Relaxed crystal structures

LaRu2Si2 (I4/mmm), relaxed in PBEsol:
{"group": "I4/mmm", "cell": {"a": 4.197, "c": 9.857}, "sites": [["La", "2a", 0, 0, 0], ["Ru", "4d", 0, 0.5, 0.25], ["Si", "4e", 0, 0, 0.3622]]}

CaIr2GaSi (P4/nmm), relaxed in r2SCAN:
{"group": "P4/nmm", "origin": 2, "cell": {"a": 4.126, "c": 10.124}, "sites": [["Ca", "2c", 0.25, 0.25, 0.2475], ["Ir", "2a", 0.75, 0.25, 0], ["Ir", "2c", 0.25, 0.25, 0.6447], ["Ga", "2b", 0.75, 0.25, 0.5], ["Si", "2c", 0.25, 0.25, 0.8782]]}

CaIr2GaSi (I4mm), relaxed in r2SCAN:
{"group": "I4mm", "cell": {"a": 4.159, "c": 10.058}, "sites": [["Ca", "2a", 0, 0, 0], ["Ir", "4b", 0, 0.5, 0.2565], ["Si", "2a", 0, 0, 0.3659], ["Ga", "2a", 0, 0, 0.6204]]}

Hf2CuSi2 (P4/mbm), relaxed in r2SCAN:
{"group": "P4/mbm", "cell": {"a": 6.382, "c": 3.929}, "sites": [["Hf", "4h", 0.1773, 0.6773, 0.5], ["Cu", "2a", 0, 0, 0], ["Si", "4g", 0.3713, 0.8713, 0]]}
